Relaxed surfaces of GaCo2Ge2 (P-3m1)

Miller indices refer to the conventional cell with roughly a = 4.0 Å, c = 4.7 Å. A slab's termination, or an adsorbate's site, needn't be the most stable one. Unless it was free, the lattice is the bulk crystal's, which may come from another functional.

A (0001) slab (4 Co, 2 Ga and 4 Ge atoms), relaxed in r2SCAN:
10
Lattice="4.0532 0 0 -2.0266 3.5102 0 0 0 22.0232" pbc="T T F"
Ge 0 2.34 7.038
Co 2.027 1.17 7.886
Ga 0 0 8.554
Co 0 2.34 9.422
Ge 2.027 1.17 10.249
Ge 0 2.34 11.774
Co 2.027 1.17 12.601
Ga 0 0 13.469
Co 0 2.34 14.137
Ge 2.027 1.17 14.985

A (0001) slab with C added as an adsorbate (1 C, 12 Co, 6 Ga and 12 Ge atoms), relaxed in r2SCAN with the first 15 atoms held:
31
Lattice="0 7.0204 0 -6.0798 3.5102 0 0 0 22.0232" pbc="T T F"
Ge -4.053 2.34 5.788
Ge 0 2.34 5.788
Ge -2.027 5.85 5.788
Co -2.027 1.17 6.636
Co -4.053 4.68 6.636
Co 0 4.68 6.636
Ga 0 0 7.304
Ga -2.027 3.51 7.304
Ga -4.053 7.02 7.304
Co -4.053 2.34 8.172
Co 0 2.34 8.172
Co -2.027 5.85 8.172
Ge -2.027 1.17 8.999
Ge -4.053 4.68 8.999
Ge 0 4.68 8.999
Ge -2.048 5.838 10.513
Ge -6.075 5.863 10.486
Ge -4.035 9.328 10.502
Co -0.007 4.658 11.338
Co -2.035 8.174 11.35
Co -3.997 4.723 11.504
Ga -0.085 6.951 12.085
Ga -1.968 3.49 12.199
Ga -3.997 7.049 12.299
Co -4.068 2.471 12.819
Co -5.993 5.779 12.791
Co -1.961 5.838 12.882
C -4.771 4.371 13.223
Ge -5.98 8.123 13.738
Ge -2.014 1.208 13.766
Ge -3.261 4.536 14.412

A (0001) slab with C added as an adsorbate (1 C, 12 Co, 6 Ga and 12 Ge atoms), relaxed in r2SCAN with the first 15 atoms held:
31
Lattice="0 7.0204 0 -6.0798 3.5102 0 0 0 22.0232" pbc="T T F"
Ge -4.053 2.34 5.788
Ge 0 2.34 5.788
Ge -2.027 5.85 5.788
Co -2.027 1.17 6.636
Co -4.053 4.68 6.636
Co 0 4.68 6.636
Ga 0 0 7.304
Ga -2.027 3.51 7.304
Ga -4.053 7.02 7.304
Co -4.053 2.34 8.172
Co 0 2.34 8.172
Co -2.027 5.85 8.172
Ge -2.027 1.17 8.999
Ge -4.053 4.68 8.999
Ge 0 4.68 8.999
Ge -4.047 2.342 10.514
Ge -6.078 5.844 10.514
Ge -2.022 5.848 10.474
Co -4.032 4.672 11.332
Co -2.009 8.176 11.332
Co -0.019 4.691 11.599
Ga -4.052 7.02 12.094
Ga -6.039 3.517 12.23
Ga -2.013 3.472 12.23
Co -2.047 5.862 12.804
Co -3.977 2.33 12.866
Co -6.033 5.789 12.866
C -0.587 5.019 13.365
Ge -1.964 1.151 13.727
Ge -4.006 4.635 13.727
Ge -5.267 7.721 14.388

A (0001) slab (12 Co, 6 Ga and 12 Ge atoms), relaxed in r2SCAN with the first 15 atoms held:
30
Lattice="0 7.0204 0 -6.0798 3.5102 0 0 0 22.0232" pbc="T T F"
Ge -4.053 2.34 5.788
Ge 0 2.34 5.788
Ge -2.027 5.85 5.788
Co -2.027 1.17 6.636
Co -4.053 4.68 6.636
Co 0 4.68 6.636
Ga 0 0 7.304
Ga -2.027 3.51 7.304
Ga -4.053 7.02 7.304
Co -4.053 2.34 8.172
Co 0 2.34 8.172
Co -2.027 5.85 8.172
Ge -2.027 1.17 8.999
Ge -4.053 4.68 8.999
Ge 0 4.68 8.999
Ge -4.079 2.357 10.523
Ge -0.026 2.357 10.522
Ge -2.052 5.868 10.523
Co -2.063 1.193 11.346
Co -4.086 4.703 11.346
Co -0.036 4.704 11.346
Ga -0.032 0.021 12.215
Ga -2.058 3.532 12.214
Ga -4.086 7.042 12.213
Co -4.085 2.362 12.885
Co -0.033 2.362 12.883
Co -2.059 5.872 12.886
Ge -2.058 1.191 13.726
Ge -4.085 4.701 13.726
Ge -0.031 4.701 13.726

A (0001) slab with CH3 added as an adsorbate (1 C, 12 Co, 6 Ga, 12 Ge and 3 H atoms), relaxed in r2SCAN with the first 15 atoms held:
34
Lattice="0 7.0204 0 -6.0798 3.5102 0 0 0 22.0232" pbc="T T F"
Ge -4.053 2.34 5.788
Ge 0 2.34 5.788
Ge -2.027 5.85 5.788
Co -2.027 1.17 6.636
Co -4.053 4.68 6.636
Co 0 4.68 6.636
Ga 0 0 7.304
Ga -2.027 3.51 7.304
Ga -4.053 7.02 7.304
Co -4.053 2.34 8.172
Co 0 2.34 8.172
Co -2.027 5.85 8.172
Ge -2.027 1.17 8.999
Ge -4.053 4.68 8.999
Ge 0 4.68 8.999
Ge -4.051 2.341 10.514
Ge -6.077 5.851 10.514
Ge -2.024 5.851 10.514
Co -2.023 1.169 11.329
Co -6.076 8.193 11.329
Co -4.05 4.682 11.402
Ga -2.029 3.515 12.244
Ga -6.069 3.515 12.254
Ga -4.049 7.014 12.252
Co -0.017 2.355 12.837
Co -2 5.864 12.838
Co -4.047 9.338 12.837
Ge -2.023 1.174 13.731
Ge -6.078 8.19 13.731
Ge -4.049 4.68 13.804
C -4.049 4.684 15.769
H -4.942 4.169 16.118
H -3.154 4.169 16.114
H -4.049 5.717 16.113

A (11-20) slab (10 Co, 5 Ga and 10 Ge atoms), relaxed in r2SCAN:
25
Lattice="4.7176 0 0 0 7.0204 0 0 0 22.1264" pbc="T T F"
Ga 0 0 6.919
Ge 1.651 2.392 6.916
Ge 3.067 4.628 6.916
Co 4.031 2.326 7.098
Co 0.686 4.694 7.098
Ge 3.069 1.169 8.984
Ga 0 3.51 9.043
Ge 1.649 5.851 8.984
Co 0.724 1.154 9.101
Co 3.994 5.866 9.101
Ga 0 0 11.063
Ge 1.655 2.314 11.063
Co 3.987 2.375 11.063
Co 0.731 4.645 11.063
Ge 3.063 4.707 11.063
Co 0.724 1.154 13.025
Co 3.994 5.866 13.025
Ge 3.069 1.169 13.142
Ga 0 3.51 13.084
Ge 1.649 5.851 13.142
Co 4.031 2.326 15.029
Co 0.686 4.694 15.029
Ga 0 0 15.207
Ge 1.651 2.392 15.21
Ge 3.067 4.628 15.21

A (11-20) slab with C added as an adsorbate (1 C, 20 Co, 10 Ga and 20 Ge atoms), relaxed in r2SCAN with the first 30 atoms held:
51
Lattice="4.7176 7.0204 0 -4.7176 7.0204 0 0 0 22.1264" pbc="T T F"
Ga 0 0 5.669
Ge -1.651 4.628 5.666
Ge 3.067 4.628 5.666
Ga 0 7.02 5.669
Ge -3.067 9.413 5.666
Ge 1.651 9.413 5.666
Co -0.686 2.326 5.848
Co 0.686 4.694 5.848
Co -0.686 9.346 5.848
Co 0.686 11.715 5.848
Ge -3.069 5.851 7.734
Ge 1.649 5.851 7.734
Ge -1.649 8.19 7.734
Ge 3.069 8.19 7.734
Ga 0 3.51 7.793
Ga 0 10.531 7.793
Co 0.724 1.154 7.851
Co -0.724 5.866 7.851
Co 0.724 8.174 7.851
Co -0.724 12.887 7.851
Ga 0 0 9.813
Co -0.731 2.375 9.813
Co 0.731 4.645 9.813
Ge -1.655 4.707 9.813
Ge 3.063 4.707 9.813
Ga 0 7.02 9.813
Ge -3.063 9.334 9.813
Ge 1.655 9.334 9.813
Co -0.731 9.395 9.813
Co 0.731 11.666 9.813
Ge -3.108 5.866 11.795
Ge 1.644 5.855 11.843
Ge -1.61 8.175 11.796
Co 0.738 8.175 11.818
Ge 3.073 8.185 11.843
Ga 0 10.531 11.821
Co -0.738 12.886 11.817
Co 0.719 1.169 11.858
Ga 0 3.51 11.879
Co -0.719 5.852 11.859
Co -0.657 9.389 13.799
Co 0.658 11.671 13.799
Ge -1.783 4.963 13.885
Ge -2.936 9.082 13.884
Co -0.55 2.267 13.965
Ge 3.004 4.563 13.99
Co 0.549 4.751 13.966
Ga 0.059 7.128 13.984
Ge 1.713 9.477 13.988
Ga -0.06 13.932 13.985
C -0.007 3.511 14.996

A (11-20) slab with C added as an adsorbate (1 C, 20 Co, 10 Ga and 20 Ge atoms), relaxed in r2SCAN with the first 30 atoms held:
51
Lattice="4.7176 7.0204 0 -4.7176 7.0204 0 0 0 22.1264" pbc="T T F"
Ga 0 0 5.669
Ge -1.651 4.628 5.666
Ge 3.067 4.628 5.666
Ga 0 7.02 5.669
Ge -3.067 9.413 5.666
Ge 1.651 9.413 5.666
Co -0.686 2.326 5.848
Co 0.686 4.694 5.848
Co -0.686 9.346 5.848
Co 0.686 11.715 5.848
Ge -3.069 5.851 7.734
Ge 1.649 5.851 7.734
Ge -1.649 8.19 7.734
Ge 3.069 8.19 7.734
Ga 0 3.51 7.793
Ga 0 10.531 7.793
Co 0.724 1.154 7.851
Co -0.724 5.866 7.851
Co 0.724 8.174 7.851
Co -0.724 12.887 7.851
Ga 0 0 9.813
Co -0.731 2.375 9.813
Co 0.731 4.645 9.813
Ge -1.655 4.707 9.813
Ge 3.063 4.707 9.813
Ga 0 7.02 9.813
Ge -3.063 9.334 9.813
Ge 1.655 9.334 9.813
Co -0.731 9.395 9.813
Co 0.731 11.666 9.813
Co 0.735 1.151 11.83
Ga 0.015 3.525 11.816
Ge -3.063 5.876 11.846
Co -0.725 5.858 11.817
Co 0.721 8.157 11.818
Ge 3.088 8.187 11.813
Ga -0.026 10.534 11.831
Co -0.706 12.882 11.81
Ge 1.655 5.816 11.879
Ge -1.645 8.2 11.872
Co -0.658 2.407 13.756
Co 0.657 4.723 13.792
Co -0.584 9.315 13.831
Co 0.556 11.667 13.837
Ga -0.056 0.091 13.947
Ge 1.745 9.244 13.864
Ge -3.003 9.557 13.937
Ge -1.699 4.611 14.001
Ga -0.088 6.977 13.994
Ge 2.82 5.451 14.441
C -0.79 10.855 14.623

A (11-20) slab (20 Co, 10 Ga and 20 Ge atoms), relaxed in r2SCAN with the first 30 atoms held:
50
Lattice="4.7176 7.0204 0 -4.7176 7.0204 0 0 0 22.1264" pbc="T T F"
Ga 0 0 5.669
Ge -1.651 4.628 5.666
Ge 3.067 4.628 5.666
Ga 0 7.02 5.669
Ge -3.067 9.413 5.666
Ge 1.651 9.413 5.666
Co -0.686 2.326 5.848
Co 0.686 4.694 5.848
Co -0.686 9.346 5.848
Co 0.686 11.715 5.848
Ge -3.069 5.851 7.734
Ge 1.649 5.851 7.734
Ge -1.649 8.19 7.734
Ge 3.069 8.19 7.734
Ga 0 3.51 7.793
Ga 0 10.531 7.793
Co 0.724 1.154 7.851
Co -0.724 5.866 7.851
Co 0.724 8.174 7.851
Co -0.724 12.887 7.851
Ga 0 0 9.813
Co -0.731 2.375 9.813
Co 0.731 4.645 9.813
Ge -1.655 4.707 9.813
Ge 3.063 4.707 9.813
Ga 0 7.02 9.813
Ge -3.063 9.334 9.813
Ge 1.655 9.334 9.813
Co -0.731 9.395 9.813
Co 0.731 11.666 9.813
Co 0.723 1.153 11.776
Ga 0 3.51 11.832
Co -0.723 5.868 11.775
Co 0.721 8.17 11.779
Ga 0 10.531 11.835
Co -0.721 12.891 11.779
Ge 1.653 5.85 11.892
Ge -3.067 5.851 11.896
Ge -1.651 8.189 11.896
Ge 3.064 8.191 11.893
Co -0.689 2.327 13.773
Co 0.688 4.694 13.772
Co -0.686 9.344 13.78
Co 0.685 11.717 13.78
Ge -1.65 4.629 13.967
Ge 3.066 4.622 13.968
Ga 0.005 7.018 13.963
Ga 4.711 7.023 13.963
Ge -3.068 9.411 13.966
Ge 1.651 9.418 13.967

A (11-20) slab with CH3 added as an adsorbate (1 C, 20 Co, 10 Ga, 20 Ge and 3 H atoms), relaxed in r2SCAN with the first 30 atoms held:
54
Lattice="4.7176 7.0204 0 -4.7176 7.0204 0 0 0 22.1264" pbc="T T F"
Ga 0 0 5.669
Ge -1.651 4.628 5.666
Ge 3.067 4.628 5.666
Ga 0 7.02 5.669
Ge -3.067 9.413 5.666
Ge 1.651 9.413 5.666
Co -0.686 2.326 5.848
Co 0.686 4.694 5.848
Co -0.686 9.346 5.848
Co 0.686 11.715 5.848
Ge -3.069 5.851 7.734
Ge 1.649 5.851 7.734
Ge -1.649 8.19 7.734
Ge 3.069 8.19 7.734
Ga 0 3.51 7.793
Ga 0 10.531 7.793
Co 0.724 1.154 7.851
Co -0.724 5.866 7.851
Co 0.724 8.174 7.851
Co -0.724 12.887 7.851
Ga 0 0 9.813
Co -0.731 2.375 9.813
Co 0.731 4.645 9.813
Ge -1.655 4.707 9.813
Ge 3.063 4.707 9.813
Ga 0 7.02 9.813
Ge -3.063 9.334 9.813
Ge 1.655 9.334 9.813
Co -0.731 9.395 9.813
Co 0.731 11.666 9.813
Co 0.714 1.177 11.806
Co -0.709 5.839 11.826
Ge -3.109 5.881 11.816
Ge -1.613 8.171 11.821
Co 0.739 8.169 11.796
Ga 0.006 10.529 11.822
Co -0.743 12.889 11.804
Ga 0.008 3.51 11.877
Ge 1.64 5.848 11.924
Ge 3.075 8.2 11.915
Ge -1.751 4.795 13.772
Ge -2.977 9.233 13.804
Co -0.649 9.367 13.781
Co 0.647 11.702 13.781
Co -0.566 2.368 13.934
Ge 3.026 4.586 13.965
Co 0.577 4.702 13.95
Ga 4.691 7.003 13.988
Ga 0.034 7.065 13.984
Ge 1.696 9.459 13.991
C -0.124 3.399 15.635
H 0.458 4.395 15.682
H -1.041 3.618 16.181
H 0.517 2.767 16.253

A (11-20) slab with CH3 added as an adsorbate (1 C, 20 Co, 10 Ga, 20 Ge and 3 H atoms), relaxed in r2SCAN with the first 30 atoms held:
54
Lattice="4.7176 7.0204 0 -4.7176 7.0204 0 0 0 22.1264" pbc="T T F"
Ga 0 0 5.669
Ge -1.651 4.628 5.666
Ge 3.067 4.628 5.666
Ga 0 7.02 5.669
Ge -3.067 9.413 5.666
Ge 1.651 9.413 5.666
Co -0.686 2.326 5.848
Co 0.686 4.694 5.848
Co -0.686 9.346 5.848
Co 0.686 11.715 5.848
Ge -3.069 5.851 7.734
Ge 1.649 5.851 7.734
Ge -1.649 8.19 7.734
Ge 3.069 8.19 7.734
Ga 0 3.51 7.793
Ga 0 10.531 7.793
Co 0.724 1.154 7.851
Co -0.724 5.866 7.851
Co 0.724 8.174 7.851
Co -0.724 12.887 7.851
Ga 0 0 9.813
Co -0.731 2.375 9.813
Co 0.731 4.645 9.813
Ge -1.655 4.707 9.813
Ge 3.063 4.707 9.813
Ga 0 7.02 9.813
Ge -3.063 9.334 9.813
Ge 1.655 9.334 9.813
Co -0.731 9.395 9.813
Co 0.731 11.666 9.813
Co 0.707 1.135 11.817
Ga 0.035 3.513 11.807
Co -0.732 5.864 11.773
Co 0.714 8.172 11.78
Ge -3.076 5.857 11.886
Ge 1.637 5.876 11.851
Ge -1.656 8.203 11.889
Ge 3.05 8.232 11.88
Ga 0.054 10.541 11.856
Co -0.725 12.902 11.864
Co -0.705 2.37 13.738
Ge -1.616 4.614 13.85
Ge 3.049 4.607 13.796
Co 0.698 4.699 13.758
Co -0.702 9.336 13.771
Ga 0.009 7.017 13.949
Co 0.718 11.721 13.872
Ga -0.021 0.072 13.957
Ge -3.082 9.44 13.974
Ge 1.641 9.415 13.998
H 0.774 12.079 15.73
C 0.538 13.172 15.667
H -3.312 6.684 16.052
H -0.319 13.31 16.326

A (11-20) slab with CH3 added as an adsorbate (1 C, 20 Co, 10 Ga, 20 Ge and 3 H atoms), relaxed in r2SCAN with the first 30 atoms held:
54
Lattice="4.7176 7.0204 0 -4.7176 7.0204 0 0 0 22.1264" pbc="T T F"
Ga 0 0 5.669
Ge -1.651 4.628 5.666
Ge 3.067 4.628 5.666
Ga 0 7.02 5.669
Ge -3.067 9.413 5.666
Ge 1.651 9.413 5.666
Co -0.686 2.326 5.848
Co 0.686 4.694 5.848
Co -0.686 9.346 5.848
Co 0.686 11.715 5.848
Ge -3.069 5.851 7.734
Ge 1.649 5.851 7.734
Ge -1.649 8.19 7.734
Ge 3.069 8.19 7.734
Ga 0 3.51 7.793
Ga 0 10.531 7.793
Co 0.724 1.154 7.851
Co -0.724 5.866 7.851
Co 0.724 8.174 7.851
Co -0.724 12.887 7.851
Ga 0 0 9.813
Co -0.731 2.375 9.813
Co 0.731 4.645 9.813
Ge -1.655 4.707 9.813
Ge 3.063 4.707 9.813
Ga 0 7.02 9.813
Ge -3.063 9.334 9.813
Ge 1.655 9.334 9.813
Co -0.731 9.395 9.813
Co 0.731 11.666 9.813
Ga 0.014 3.526 11.803
Co -0.72 5.877 11.77
Co 0.721 8.162 11.772
Ga -0.005 10.514 11.806
Co 0.714 1.122 11.872
Ge -3.058 5.834 11.89
Ge 1.65 5.864 11.866
Ge -1.65 8.18 11.871
Ge 3.059 8.211 11.89
Co -0.713 12.92 11.883
Co -0.716 2.396 13.708
Co 0.721 11.639 13.712
Co 0.695 4.706 13.754
Co -0.699 9.338 13.756
Ge -1.639 4.632 13.948
Ge 3.067 4.615 13.864
Ge -3.072 9.437 13.881
Ga -4.708 7.031 14.037
Ga -0.001 7.022 13.96
Ge 1.644 9.403 13.96
C -4.588 6.911 16.026
H -3.694 7.447 16.344
H 0.183 12.896 16.358
H 3.965 7.39 16.451
